Relaxed point defects in SrLi2I4 (Cmmm)

Each is one defect in a periodic cell, named by the atoms that it adds and removes. Nearby atoms may have rearranged, and its site needn't be the most stable one. Unless it was free, the lattice is the bulk crystal's, which may come from another functional.

One I vacancy (I31Li16Sr8, charge +1), relaxed in r2SCAN+rVV10:
55
Lattice="8.6735 0 8.9585 -8.6735 0 8.9585 8.6735 -12.3816 0" pbc="T T T"
Li 2.192 -3.167 2.267
Li 6.273 -9.228 2.485
I 8.669 -9.151 4.394
Sr 8.665 -12.377 4.485
I 4.335 -9.411 4.466
Sr 4.334 -6.165 4.481
I 0.002 -3.218 4.461
I 4.336 -2.943 4.478
Li 2.404 -9.251 6.457
I 6.352 -12.353 6.72
I 10.984 -12.345 6.711
I 15.068 -12.292 6.739
I -2.008 -6.258 6.737
I 2 -6.275 6.738
I 6.636 -6.234 6.707
I 10.71 -6.228 6.704
Li 6.478 -3.154 6.69
Li -2.157 -3.079 6.726
Li 2.155 -3.065 6.726
I 2.285 -12.273 6.754
Li 6.508 -9.291 6.805
Li 10.804 -9.29 6.762
I 4.349 -2.968 8.947
Sr 8.672 -0.159 8.947
Sr 0.001 -0.013 8.946
I 4.256 -9.391 8.953
I 13.122 -9.397 8.956
I 8.68 -9.164 8.954
Sr -4.337 -6.18 8.956
Sr 4.334 -6.184 8.952
I 8.675 -3.316 8.953
I -0.003 -3.233 8.953
I -4.353 -2.966 8.955
Li 10.803 -9.292 11.147
I 6.349 -12.355 11.187
I 10.992 -12.353 11.194
I 2.292 -12.273 11.16
I 15.057 -12.303 11.167
Li 6.55 -9.286 11.151
I -2.01 -6.26 11.167
I 2.011 -6.256 11.173
I 6.641 -6.217 11.2
I 10.712 -6.225 11.202
Li -2.16 -3.064 11.188
Li 2.156 -3.087 11.185
Li 6.478 -3.145 11.221
Li 2.362 -9.256 11.488
Sr 8.677 -12.377 13.434
I 4.338 -9.409 13.432
Sr 4.329 -6.159 13.43
I 4.336 -2.944 13.439
I 8.668 -9.158 13.488
I -0.003 -3.218 13.457
Li 6.285 -9.243 15.407
Li 2.193 -3.164 15.648

One I vacancy (I31Li16Sr8, charge -1), relaxed in r2SCAN+rVV10:
55
Lattice="8.6735 0 8.9585 -8.6735 0 8.9585 8.6735 -12.3816 0" pbc="T T T"
Li 6.533 -9.364 2.189
Li 3.068 -1.628 2.254
Sr 8.993 -12.359 4.283
I 4.268 -9.401 4.453
Sr 4.219 -6.174 4.453
I -0.029 -3.196 4.542
I 4.388 -2.932 4.464
I 8.601 -9.168 4.587
Li 6.466 -9.336 6.521
Li -2.144 -3.025 6.488
I -2.218 -0.016 6.524
I -6.353 -0.083 6.621
Li 10.716 -9.298 6.659
I 1.941 -6.171 6.716
I 6.508 -6.209 6.712
I -2.144 -6.135 6.702
I 10.619 -6.136 6.712
Li 2.065 -9.247 6.787
Li 1.991 -3.088 6.792
I 2.31 -0.033 6.807
I 15.132 -12.378 6.896
Li 6.449 -2.971 6.898
I -0.11 -9.167 8.823
Sr 8.557 -12.37 8.915
I 4.243 -9.471 8.853
I 8.605 -9.173 8.948
I 8.565 -3.195 8.877
I 4.264 -3.006 8.932
I 12.938 -9.384 8.969
Sr 4.228 -6.236 8.975
Sr 12.906 -6.154 8.962
I -0.101 -3.196 8.987
I -4.332 -2.919 8.983
Sr 0.332 -12.362 9.145
I 15.111 -12.361 11.181
I 6.224 -12.231 11.204
Li 3.317 -10.976 11.206
Li 6.748 -9.161 11.218
Li 10.817 -9.212 11.196
I -2.102 -6.258 11.193
I 10.618 -6.308 11.177
I 6.569 -6.246 11.191
I 1.936 -6.042 11.185
Li -2.125 -3.366 11.224
Li 2.139 -3.13 11.213
Li 6.559 -2.985 11.231
I 2.192 -0.007 11.183
I 8.625 -9.167 13.439
Sr 4.219 -6.204 13.406
I -0.07 -3.2 13.396
I 4.336 -2.986 13.367
Sr 8.579 -12.379 13.47
I 4.282 -9.439 13.544
Li 1.957 -3.087 15.733
Li 6.434 -9.391 15.826

One I vacancy (I31Li16Sr8, charge -2, atomic moments summing to 0.3 μB), loosely relaxed in r2SCAN+rVV10:
55
Lattice="8.6735 0 8.9585 -8.6735 0 8.9585 8.6735 -12.3816 0" pbc="T T T"
Li 2.833 -1.8 2.245
Sr 8.989 -12.312 4.214
Sr 4.171 -6.162 4.446
I 4.102 -9.366 4.541
I 4.282 -2.901 4.504
I 8.472 -9.146 4.841
I -0.082 -3.19 4.881
Li 6.171 -9.54 6.524
Li -2.434 -3.054 6.491
I -2.274 -0.028 6.509
I 2.249 -12.38 6.639
Li 2.003 -9.272 6.608
I 1.893 -6.2 6.722
I 10.57 -6.199 6.693
I -2.219 -6.104 6.732
I 6.445 -6.112 6.707
I 10.916 -12.378 6.787
Li 10.696 -9.28 6.807
Li 2.015 -3.085 6.861
Li 6.221 -3.043 6.942
I 6.402 -0.018 6.929
I 8.589 -3.185 8.528
I -0.192 -9.148 8.602
Sr 8.51 -12.363 8.899
I 4.263 -9.467 8.895
I 12.775 -9.348 8.899
I 4.074 -3.032 8.91
I 8.527 -9.168 9.027
Sr 4.196 -6.243 8.965
Sr 12.84 -6.162 8.988
I -4.369 -2.896 8.971
I -0.112 -3.203 9.079
Sr 0.322 -12.308 9.225
Li -2.241 -3.286 11.145
I 6.169 -12.304 11.201
I 10.809 -12.343 11.191
Li 3.272 -11.028 11.212
Li 10.669 -9.22 11.193
Li 6.587 -9.115 11.183
Li 0.761 -8.981 11.204
I 1.862 -6.298 11.201
I 6.505 -6.214 11.186
I 10.533 -6.227 11.197
I -2.191 -6.14 11.187
Li 1.987 -3.018 11.184
Li 8.212 -2.711 11.186
I 6.47 -0.444 11.187
I -0.117 -3.196 13.289
I 8.523 -9.163 13.363
Sr 4.207 -6.226 13.429
Sr 8.514 -12.365 13.495
I 4.263 -9.462 13.516
I 4.077 -3.03 13.486
Li 1.945 -3.106 15.447
Li 6.181 -9.53 15.878

One Li vacancy (I32Li15Sr8, charge -1), relaxed in r2SCAN+rVV10:
55
Lattice="8.6735 0 8.9585 -8.6735 0 8.9585 8.6735 -12.3816 0" pbc="T T T"
Li 6.542 -9.274 2.223
Li 2.138 -3.054 2.239
I 4.301 -9.416 4.422
Sr 8.727 -12.35 4.459
Sr 4.345 -6.199 4.473
I -0.016 -3.207 4.484
I 4.357 -2.992 4.497
I 8.56 -9.151 4.651
Li 6.505 -9.283 6.717
Li 10.814 -9.302 6.652
I 2.013 -6.167 6.691
I 10.676 -6.168 6.738
I -2.052 -6.11 6.692
Li -2.169 -3.094 6.701
Li 2.167 -3.11 6.717
Li 6.505 -3.093 6.738
I -2.288 -0.077 6.693
I -6.358 -0.015 6.694
I 2.327 -0.012 6.741
Li 2.159 -9.309 6.765
I 6.622 -6.111 6.751
I 6.387 -0.075 6.754
I 4.451 -9.412 8.784
I -0.107 -9.151 8.778
Sr 8.666 -12.367 8.949
I -0.024 -3.187 8.939
I 8.66 -3.203 8.949
I -4.322 -2.995 8.936
Sr 0.056 -12.348 8.971
I 12.982 -9.411 9.025
I 8.719 -9.162 9.008
Sr 4.279 -6.227 8.978
I 4.349 -2.991 8.951
I 6.356 -12.38 11.192
I 15.057 -12.371 11.186
Li 6.424 -9.302 11.194
Li 10.843 -9.284 11.199
I -2.029 -6.184 11.195
I 6.625 -6.208 11.187
I 10.713 -6.13 11.196
I 1.999 -6.006 11.197
Li -2.171 -3.099 11.195
Li 2.197 -3.136 11.198
Li 6.503 -3.097 11.195
I -6.333 -0.183 11.2
I 2.296 -0.052 11.195
Sr 8.658 -12.368 13.443
I 8.712 -9.153 13.377
Sr 4.286 -6.227 13.411
I 4.349 -2.98 13.446
I -0.024 -3.2 13.455
I 4.451 -9.417 13.612
Li 6.506 -9.282 15.677
Li 2.166 -3.106 15.675
Sr 4.34 -6.201 17.911

One Sr vacancy (I32Li16Sr7, charge -2), loosely relaxed in r2SCAN+rVV10:
55
Lattice="8.6735 0 8.9585 -8.6735 0 8.9585 8.6735 -12.3816 0" pbc="T T T"
Li 6.624 -9.633 1.98
Li 2.065 -2.763 2.04
Sr 0.002 -0.003 4.328
I 8.677 -9.158 4.388
I -0.005 -3.217 4.394
I 4.301 -2.972 4.42
I 4.349 -9.413 4.45
Sr 4.336 -6.187 4.465
Li 6.447 -9.287 6.623
Li 10.871 -9.283 6.596
Li -2.211 -3.093 6.616
Li 2.219 -3.091 6.615
I 6.404 -12.376 6.679
I 10.948 -12.38 6.672
I 6.64 -6.316 6.712
I 10.719 -6.317 6.709
I -2.031 -6.059 6.719
I 2.038 -6.05 6.716
I -6.393 -0.003 6.802
I 6.389 -0.006 6.803
Li 2.014 -9.638 6.992
Li 6.695 -2.75 7.013
Sr 8.672 -12.379 8.945
I 4.308 -9.398 8.941
I 13.031 -9.401 8.945
I -4.343 -2.978 8.939
I 4.374 -2.98 8.939
I -0.012 -9.159 8.956
I 8.677 -9.207 8.956
Sr -4.335 -6.187 8.953
Sr 4.334 -6.187 8.957
I 0.011 -3.16 8.962
I 8.704 -3.22 8.974
Li 1.998 -9.614 10.964
Li 6.675 -2.775 10.962
I 2.282 -12.372 11.082
I 6.383 -0.01 11.085
I 6.4 -12.372 11.229
I 10.947 -12.379 11.231
I 6.639 -6.313 11.18
I 10.721 -6.323 11.182
I -2.041 -6.065 11.181
I 2.049 -6.058 11.186
Li 6.484 -9.291 11.307
Li 10.874 -9.286 11.303
Li -2.193 -3.102 11.302
Li 2.2 -3.092 11.301
I 4.341 -9.411 13.431
Sr 4.342 -6.183 13.424
I 4.327 -2.969 13.431
I 8.675 -9.17 13.521
I -0.008 -3.213 13.523
Sr 0.003 -0.002 13.585
Li 6.641 -9.628 15.919
Li 2.047 -2.763 15.934

One Sr vacancy (I32Li16Sr7, charge -1, atomic moments summing to 0.7 μB), loosely relaxed in r2SCAN+rVV10:
55
Lattice="8.6735 0 8.9585 -8.6735 0 8.9585 8.6735 -12.3816 0" pbc="T T T"
Li 6.612 -9.502 2.008
Li 2.111 -2.892 2.085
I 4.353 -9.453 4.442
I 8.674 -9.166 4.414
I -0.018 -3.215 4.426
I 4.256 -2.936 4.367
Sr -0.009 0.001 4.361
Sr 4.34 -6.195 4.466
Li 10.848 -9.244 6.624
Li 2.191 -3.126 6.638
I 6.354 -12.38 6.671
Li 6.47 -9.253 6.657
I 6.638 -6.268 6.709
I 10.711 -6.272 6.711
I -2.022 -6.111 6.718
I 2.036 -6.104 6.708
Li -2.194 -3.134 6.651
I 2.326 -0.006 6.665
I 2.205 -12.38 6.924
I 6.457 -0.001 6.903
Li 2.014 -9.51 6.973
Li 6.728 -2.845 7.038
I 4.315 -9.395 8.936
I 13.023 -9.412 8.934
I -4.327 -2.977 8.919
I 4.379 -2.978 8.924
I -0.005 -9.152 8.968
I 8.678 -9.2 8.953
Sr 4.331 -6.191 8.956
I 0.009 -3.173 8.964
I 8.721 -3.233 9.002
Sr 0 -0.009 8.956
I 2.186 -12.371 10.97
Li 2.025 -9.488 10.989
Li 6.661 -2.899 10.989
I 6.487 -0.013 10.964
I 6.356 -12.371 11.227
I 6.643 -6.272 11.189
I 10.71 -6.293 11.191
I -2.029 -6.104 11.197
I 2.044 -6.098 11.189
I 2.321 0 11.225
Li 6.501 -9.252 11.272
Li 10.854 -9.249 11.264
Li -2.177 -3.134 11.258
Li 2.173 -3.127 11.271
I 4.326 -9.443 13.406
Sr 4.325 -6.182 13.429
I 4.346 -2.932 13.415
I 8.673 -9.152 13.505
I -0.018 -3.212 13.516
Sr 0.001 -0.009 13.537
Li 6.641 -9.506 15.914
Li 2.05 -2.877 15.923
Sr 4.328 -6.187 17.908

One interstitial I atom (I33Li16Sr8, charge +1), loosely relaxed in r2SCAN+rVV10:
57
Lattice="8.6735 0 8.9585 -8.6735 0 8.9585 8.6735 -12.3816 0" pbc="T T T"
Li 2.039 -3.601 1.427
Li 6.315 -9.288 2.075
I 2.086 -0.991 2.732
I 4.401 -9.421 4.376
I 8.779 -9.219 4.526
Sr 4.388 -6.207 4.498
I -0.053 -3.238 4.625
Sr -0.288 -0.024 4.709
I 4.537 -3.042 4.807
Li 2.224 -9.139 6.432
Li 6.69 -9.263 6.64
Li 11.044 -9.295 6.591
Li 2.229 -3.041 6.635
Li 6.622 -2.873 6.638
I -6.35 -0.02 6.632
I 10.94 -12.328 6.706
I 10.725 -6.27 6.747
I -1.974 -6.179 6.72
I 2.033 -6.14 6.701
I 15.105 -12.33 6.845
I 6.67 -6.361 6.766
Li -2.047 -3.205 6.82
I 6.24 -12.312 6.975
I 4.339 -9.107 8.517
I 8.52 -3.228 8.806
I 12.957 -9.444 8.936
I -0.137 -9.122 8.904
Sr 4.34 -5.91 8.944
I -4.388 -3.024 8.852
Sr 0.158 -12.366 9.01
Sr -4.278 -6.245 8.953
I 0.01 -3.235 8.995
Sr 0.042 -0.02 9.046
I 8.599 -9.191 9.134
I 4.288 -2.752 9.08
I 3.136 -11.146 10.236
Li 10.866 -9.357 11.114
Li 1.476 -8.785 11.128
I 15.091 -12.328 11.157
I -1.99 -6.214 11.209
I 10.735 -6.2 11.21
I 2.063 -6.126 11.204
I 6.649 -6.082 11.188
Li 6.37 -2.971 11.201
I 11.015 -12.335 11.279
Li -1.878 -3.148 11.282
Li 2.264 -2.917 11.279
I -2.279 -0.272 11.273
Li 6.839 -8.92 11.443
I 4.396 -2.941 13.437
I 4.566 -9.375 13.49
I 8.776 -9.137 13.479
Sr 4.364 -6.168 13.466
I 0.107 -3.251 13.48
Sr -0.03 -0.002 13.475
Li 2.25 -3.05 15.539
Li 6.496 -9.268 15.646

One interstitial I atom (I33Li16Sr8, charge -1), relaxed in r2SCAN+rVV10:
57
Lattice="8.6735 0 8.9585 -8.6735 0 8.9585 8.6735 -12.3816 0" pbc="T T T"
Li 2.299 -3.347 1.707
I 6.379 -12.195 2.316
Li 6.629 -9.322 2.318
I 4.409 -2.878 3.318
I 4.341 -9.263 4.383
Sr 8.706 -12.352 4.459
I 8.77 -9.17 4.452
Sr 4.318 -5.935 4.549
I 0.011 -3.231 4.522
I 2.264 -12.268 6.719
I 6.398 -12.276 6.718
Li 2.504 -9.358 6.713
Li 6.314 -9.328 6.712
Li 10.865 -9.277 6.718
I 1.961 -6.622 6.72
I 6.694 -6.557 6.72
I -2.028 -6.266 6.724
I 10.683 -6.268 6.711
I 4.261 -3.559 6.715
Li -2.102 -3.315 6.723
Li 6.886 -2.88 6.717
Li 1.708 -2.811 6.716
I 6.322 -0.074 6.714
I 2.305 -0.046 6.716
I -4.342 -3.073 8.598
I 12.996 -9.474 8.851
Sr 4.314 -5.939 8.886
I 0.009 -3.223 8.909
I 8.664 -3.224 8.907
Sr 17.289 -12.359 8.972
Sr 8.708 -12.349 8.973
I -0.112 -9.179 9.013
I 8.774 -9.168 8.984
Sr 12.994 -6.305 8.951
I 4.343 -9.26 9.051
I 4.383 -2.891 10.121
Li -2.229 -3.458 10.656
I 2.275 -12.228 11.126
I 6.377 -12.176 11.113
Li 2.057 -9.314 11.096
Li 6.623 -9.312 11.117
I -2.028 -6.262 11.182
I 6.646 -6.256 11.207
I 2.001 -6.22 11.217
I 10.676 -6.214 11.179
I 10.952 -12.222 11.271
Li 10.722 -9.318 11.303
Li 2.299 -3.357 11.748
Li 6.438 -3.438 11.728
Sr 8.612 -12.352 13.42
I 8.556 -9.166 13.384
Sr 4.328 -6.305 13.442
I 4.326 -9.476 13.537
I -0.001 -3.232 13.492
I 4.345 -3.066 13.797
Li 6.476 -9.262 15.682
Li 2.109 -3.331 15.679

One interstitial Sr atom (I32Li16Sr9, charge +2), loosely relaxed in r2SCAN+rVV10:
57
Lattice="8.6735 0 8.9585 -8.6735 0 8.9585 8.6735 -12.3816 0" pbc="T T T"
Sr 4.337 -6.146 0.096
Sr -0.023 -0.02 0.072
Li 6.482 -9.319 2.096
Li 1.869 -3.572 2.467
I 4.252 -3.231 4.101
Sr 8.516 -12.264 4.534
I 8.697 -9.086 4.468
Sr 4.373 -6.405 4.476
I -0.106 -3.115 4.544
I 4.346 -9.569 4.562
Sr 4.34 -0.125 4.571
I 2.095 -6.529 6.745
Li -2.542 -2.76 6.677
I 10.87 -12.072 6.811
Li 10.516 -9.107 6.769
I 6.6 -6.494 6.784
I -2.037 -6.169 6.758
I 10.703 -6.164 6.752
Li 0.28 -4.608 6.804
Li 8.397 -4.567 6.836
I 2.359 -12.314 6.867
I 6.324 -12.306 6.872
Li 2.444 -9.393 6.896
Li 6.308 -9.374 6.879
I -4.314 -2.935 8.867
I 13.026 -9.345 8.994
I 0.008 -9.179 9.015
I 8.653 -9.19 9.036
Sr 4.324 -6.057 9.031
Sr 0.043 -0.03 9.02
I 4.369 -9.34 9.142
I -0.035 -3.246 9.137
I 4.341 -2.899 9.071
I 8.77 -3.241 9.194
Li 2.305 -3.058 11.044
Li 6.357 -3.036 11.042
Li 10.9 -9.367 11.098
I 11.031 -12.334 11.208
I 14.994 -12.331 11.202
I 2.208 -12.207 11.218
Li 2.005 -9.052 11.204
Li 6.658 -8.969 11.203
I -1.98 -6.265 11.217
Li -2.075 -3.36 11.211
I -2.198 -0.064 11.209
I 10.667 -6.368 11.251
I 2.01 -6.124 11.264
I 6.655 -6.089 11.255
I 4.367 -9.266 13.426
I 8.606 -9.143 13.398
Sr 4.339 -6.046 13.435
I 4.337 -2.824 13.433
Sr 8.84 -12.313 13.496
I 0.076 -3.161 13.495
Li 2.536 -2.765 15.619
Li 6.79 -9.132 15.716
I 6.485 -12.118 15.774

One interstitial Sr atom (I32Li16Sr9, charge +1, atomic moments summing to 0.3 μB), loosely relaxed in r2SCAN+rVV10:
57
Lattice="8.6735 0 8.9585 -8.6735 0 8.9585 8.6735 -12.3816 0" pbc="T T T"
Sr 8.652 -12.37 0.066
Sr 4.339 -6.154 0.097
Li 6.492 -9.388 2.162
I 6.395 -12.35 2.348
Li 1.893 -3.512 2.431
I 4.244 -3.219 4.108
Sr 8.776 -12.316 4.531
I 4.353 -9.538 4.55
I 8.712 -9.118 4.467
Sr 4.37 -6.372 4.459
I -0.107 -3.179 4.52
Sr 4.34 -0.079 4.562
I 2.091 -6.531 6.733
Li -2.526 -2.68 6.681
I 2.297 -12.286 6.77
I 6.407 -12.293 6.757
Li 6.338 -9.405 6.836
Li 10.47 -9.174 6.796
I 6.596 -6.485 6.766
I -2.042 -6.229 6.751
I 10.719 -6.23 6.761
Li 0.248 -4.636 6.796
Li 8.443 -4.599 6.817
I 15.044 -12.086 6.947
I 10.976 -12.03 6.927
Li 2.43 -9.42 6.861
I -4.331 -2.939 8.835
I 0.014 -9.148 9.033
Sr 4.323 -6.049 9.022
Sr 0.045 -0.012 9.024
I 4.377 -9.332 9.073
I 13.02 -9.338 9.119
I 8.644 -9.171 9.054
I -0.057 -3.252 9.111
I 4.328 -2.878 9.13
I 8.766 -3.22 9.151
I 2.32 -12.239 11.091
Li 2.268 -2.98 11.086
Li 6.372 -2.942 11.07
I -2.296 -0.095 11.101
Li 10.895 -9.428 11.167
Li 2.039 -9.126 11.212
Li 6.629 -9.004 11.209
I 10.657 -6.328 11.248
I -1.973 -6.224 11.224
I 2.013 -6.154 11.247
I 6.659 -6.097 11.239
Li -2.114 -3.273 11.197
I 10.956 -12.362 11.317
I 4.372 -9.237 13.366
I 8.603 -9.156 13.394
Sr 4.336 -6.031 13.429
Sr 8.58 -12.352 13.52
I 0.083 -3.196 13.476
I 4.339 -2.827 13.461
Li 2.516 -2.677 15.616
Li 6.838 -9.202 15.728

I in place of one Li atom (I33Li15Sr8, charge +2), relaxed in r2SCAN+rVV10:
56
Lattice="8.6735 0 8.9585 -8.6735 0 8.9585 8.6735 -12.3816 0" pbc="T T T"
Li 6.296 -9.271 2.039
Li 2.086 -3.531 2.208
I 8.808 -9.113 4.355
Sr 4.306 -6.19 4.442
I 0.013 -3.237 4.407
I 4.24 -2.97 4.355
Sr -0.101 -0.072 4.569
I 4.475 -9.41 4.657
Li 1.961 -9.284 6.523
I 6.692 -6.211 6.625
I 2.306 -12.371 6.749
I 10.968 -12.369 6.688
Li 6.504 -9.287 6.713
I 2.047 -6.206 6.733
I 10.707 -6.197 6.676
I -1.996 -5.952 6.733
Li 2.166 -3.1 6.713
Li 6.606 -3.076 6.685
I 6.339 -0.236 6.697
I 6.315 -12.353 6.805
Li -2.271 -3.114 6.761
Li 11.038 -9.293 6.899
I -0.286 -9.182 8.554
I 8.535 -9.158 8.766
Sr 4.434 -6.123 8.864
Sr 8.617 -0.012 8.908
I 8.681 -3.232 9.019
I 4.327 -2.969 9.017
I -4.41 -2.925 9.037
Sr 0.034 0.001 8.979
I 4.215 -9.458 9.091
I 12.891 -9.405 9.062
I 0.091 -3.219 9.07
I 1.965 -6.33 11.096
I 10.669 -6.317 11.147
I 6.379 -12.315 11.211
I 11.022 -12.26 11.235
I 15.059 -12.284 11.205
I 2.173 -9.289 11.202
Li 10.844 -9.288 11.195
I -2.037 -6.265 11.177
I 6.628 -6.281 11.174
Li -2.169 -3.084 11.193
Li 6.504 -3.101 11.193
Li 2.246 -2.664 11.221
I 2.381 -12.249 11.293
Li 6.696 -9.299 11.414
I 8.8 -9.165 13.314
I 0.074 -3.263 13.349
I 4.329 -2.952 13.367
Sr 4.401 -6.175 13.477
Sr -0.001 -0.029 13.462
I 4.641 -9.389 13.817
Li 6.486 -9.301 15.696
Li 2.169 -3.1 15.671
Sr 4.341 -6.157 17.883

I in place of one Li atom (I33Li15Sr8, charge +4), loosely relaxed in r2SCAN+rVV10:
56
Lattice="8.6735 0 8.9585 -8.6735 0 8.9585 8.6735 -12.3816 0" pbc="T T T"
Li 6.124 -9.243 2.24
Li 2.05 -3.572 2.224
I 8.723 -9.071 4.349
I 4.234 -2.908 4.385
I 4.409 -9.404 4.542
Sr 4.319 -6.144 4.468
I -0.047 -3.257 4.508
Sr -0.156 -0.07 4.56
Li 2.161 -9.279 6.314
I 14.961 -12.219 6.631
I 6.73 -6.359 6.616
I 10.747 -6.315 6.642
I 10.942 -12.257 6.661
Li 6.509 -9.285 6.718
Li 2.17 -3.098 6.71
Li 6.532 -3.082 6.662
I 2.272 -12.263 6.779
I 6.29 -12.213 6.819
I -1.953 -6.386 6.829
I 2.076 -6.299 6.765
Li -2.192 -3.087 6.792
Li 10.836 -9.29 7.129
I 13.075 -9.415 8.904
I 8.598 -9.17 8.902
Sr 4.484 -6.11 8.857
I 8.645 -3.273 8.947
I 4.379 -2.944 8.92
Sr 8.542 -0.073 8.888
Sr 12.989 -6.17 8.96
I 0.096 -3.271 9.021
I -4.411 -2.947 8.98
Sr 0.035 -0.042 8.97
I 4.291 -9.499 9.071
I 0.052 -9.067 9.064
I 6.389 -12.354 11.188
I 2.319 -12.337 11.223
I 15.04 -12.269 11.191
I 11.025 -12.208 11.198
I 2.17 -9.299 11.189
Li 6.87 -9.328 11.197
Li 10.848 -9.29 11.192
I 10.657 -6.371 11.191
I 6.65 -6.288 11.176
I -2.051 -6.229 11.18
I 2.02 -6.227 11.171
Li -2.168 -3.088 11.188
Li 6.506 -3.1 11.193
Li 2.28 -2.624 11.212
I 4.32 -9.477 13.29
I 0.07 -3.259 13.399
I 4.372 -2.934 13.439
Sr 0.018 -0.027 13.43
I 8.588 -9.164 13.497
Sr 4.493 -6.106 13.505
Li 6.486 -9.303 15.684
Li 2.171 -3.101 15.67

I in place of one Li atom (I33Li15Sr8, charge -2), loosely relaxed in r2SCAN+rVV10:
56
Lattice="8.6735 0 8.9585 -8.6735 0 8.9585 8.6735 -12.3816 0" pbc="T T T"
I 2.144 -6.155 2.24
Li 1.081 -3.635 2.229
I 2.344 -1.323 2.238
Sr 8.936 -12.202 4.301
I 4.095 -9.399 4.513
Sr 4.429 -6.195 4.535
I -0.109 -3.131 4.708
I 4.538 -3.024 4.776
I 8.333 -9.053 5.162
Li 1.861 -9.042 6.426
Li 6.05 -9.739 6.502
Li -2.319 -3.163 6.538
Li 2.222 -2.952 6.536
I -2.194 -0.13 6.54
I -2.039 -6.018 6.614
I 2.341 -12.376 6.685
I 2.04 -6.125 6.697
I 10.716 -6.126 6.735
I 2.342 -0.013 6.74
I 6.631 -6.014 6.826
Li 6.347 -3.162 6.913
I 6.473 -0.123 6.902
Li 10.531 -9.021 7.022
I -0.331 -9.046 8.289
I 8.574 -3.13 8.71
I -4.148 -3.033 8.658
I 4.649 -9.413 8.823
Sr 8.632 -12.348 8.916
I 12.767 -9.406 8.91
Sr -4.236 -6.2 8.895
Sr 4.308 -6.243 8.962
I 0.06 -3.175 9.024
I 4.251 -2.994 9.042
Sr 0.262 -12.199 9.138
I 8.72 -9.142 9.215
I 1.746 -10.132 11.204
Li 10.8 -9.456 11.197
Li 6.44 -9.267 11.199
Li -0.021 -8.149 11.233
I -1.992 -6.082 11.198
I 2.005 -6.058 11.202
I 6.633 -6.018 11.192
Li 2.056 -3.066 11.199
Li -1.939 -3.015 11.201
Li 6.149 -2.884 11.208
I -2.33 -0.091 11.192
I 6.449 -0.086 11.197
I 2.264 -0.036 11.201
I 8.723 -9.143 13.185
Sr 4.316 -6.242 13.438
I 0.061 -3.169 13.372
I 4.246 -2.995 13.361
Sr 8.625 -12.35 13.472
I 4.654 -9.41 13.569
Li 2.229 -2.941 15.842
Li 6.071 -9.723 15.885

I in place of one Li atom (I33Li15Sr8, charge +1, atomic moments summing to 0.7 μB), relaxed in r2SCAN+rVV10:
56
Lattice="8.6735 0 8.9585 -8.6735 0 8.9585 8.6735 -12.3816 0" pbc="T T T"
I 6.456 -12.17 2.218
Li 6.134 -9.279 2.276
Li 2.137 -3.486 2.26
I 0.049 -3.162 4.243
I 4.273 -2.943 4.246
Sr 4.348 -6.155 4.42
Sr 8.659 -12.375 4.544
I 4.39 -9.387 4.571
I 8.739 -9.133 4.863
Li 1.979 -9.145 6.543
Li 6.498 -9.296 6.709
I 6.671 -6.116 6.688
I 10.759 -6.08 6.731
I 2.008 -6.028 6.652
I -1.963 -5.678 6.673
Li 2.179 -3.092 6.685
Li -2.669 -2.968 6.666
I -6.354 -0.128 6.661
Li 10.976 -9.317 6.774
Li 6.911 -3.243 6.789
I 6.368 -0.394 6.778
I -2.316 -0.091 6.751
I 2.335 -0.14 6.751
I -0.349 -9.168 8.275
I 4.228 -9.422 8.544
Sr 0.077 -12.3 8.929
I 8.619 -9.185 8.864
Sr -4.202 -6.16 8.907
Sr 4.331 -6.181 8.874
I 8.737 -3.174 9.033
Sr 0.024 -0.037 8.986
I 12.817 -9.399 9.14
I 4.363 -3 9.085
I -4.361 -2.921 9.055
I 0.122 -3.236 9.262
I 6.602 -6.327 11.129
I 10.75 -6.268 11.091
Li 2.281 -2.669 11.118
I 6.364 -12.178 11.186
I 2.158 -9.267 11.182
Li 6.913 -9.262 11.202
Li 10.756 -9.276 11.183
I -1.984 -6.435 11.203
I 1.936 -6.351 11.175
Li 6.536 -3.178 11.167
Li -2.159 -2.978 11.211
I 10.99 -12.273 11.251
I 2.46 -12.182 11.276
I 8.84 -9.121 13.227
I 4.287 -2.993 13.269
I -0.01 -3.215 13.403
Sr 8.627 -12.336 13.465
Sr 4.422 -6.235 13.479
I 4.648 -9.397 14.004
Li 2.116 -3.096 15.638
Li 6.037 -10.057 16.167

I in place of one Li atom (I33Li15Sr8, charge -1, atomic moments summing to 0.7 μB), loosely relaxed in r2SCAN+rVV10:
56
Lattice="8.6735 0 8.9585 -8.6735 0 8.9585 8.6735 -12.3816 0" pbc="T T T"
Li 1.149 -3.604 2.249
I 2.484 -1.042 2.318
Sr 8.802 -12.224 4.37
I 4.143 -9.404 4.503
Sr 4.396 -6.234 4.528
I -0.057 -3.139 4.682
I 4.47 -3.031 4.728
I 8.377 -9.04 5.039
Li 6.096 -9.677 6.497
Li 1.925 -9.056 6.451
I -2.029 -6.027 6.636
Li -2.328 -3.148 6.581
Li 2.212 -2.98 6.629
I -2.253 -0.104 6.608
I 2.342 -12.362 6.737
I 2.03 -6.134 6.703
I 10.71 -6.12 6.732
I 2.335 -0.002 6.711
I 6.651 -6.002 6.788
I 6.407 -0.094 6.81
Li 6.355 -3.141 6.88
Li 10.592 -9.022 7.028
I -0.334 -9.033 8.429
I -4.2 -3.024 8.736
I 4.648 -9.386 8.81
I 8.649 -3.145 8.764
Sr 8.672 -12.347 8.932
I 12.82 -9.395 8.895
Sr -4.273 -6.216 8.913
Sr 4.338 -6.231 8.953
I 0.061 -3.176 9.011
I 4.249 -3.003 9.017
Sr 0.112 -12.251 9.051
I 8.708 -9.144 9.178
I 1.787 -10.381 11.108
Li 10.782 -9.437 11.21
Li 6.447 -9.304 11.192
I 2.005 -6.208 11.192
I 10.77 -6.155 11.194
I -2.004 -6.033 11.201
I 6.645 -5.988 11.193
Li -1.908 -3.019 11.189
Li 2.044 -3.047 11.2
Li 6.122 -2.974 11.219
I -2.302 -0.091 11.195
I 6.422 -0.13 11.199
I 2.289 -0.023 11.193
Li -0.115 -8.092 11.259
I 8.684 -9.134 13.267
Sr 4.329 -6.251 13.425
I 0.061 -3.173 13.376
I 4.235 -3.009 13.39
Sr 8.677 -12.347 13.463
I 4.58 -9.416 13.519
Li 6.097 -9.635 15.82
Li 2.25 -2.978 15.773
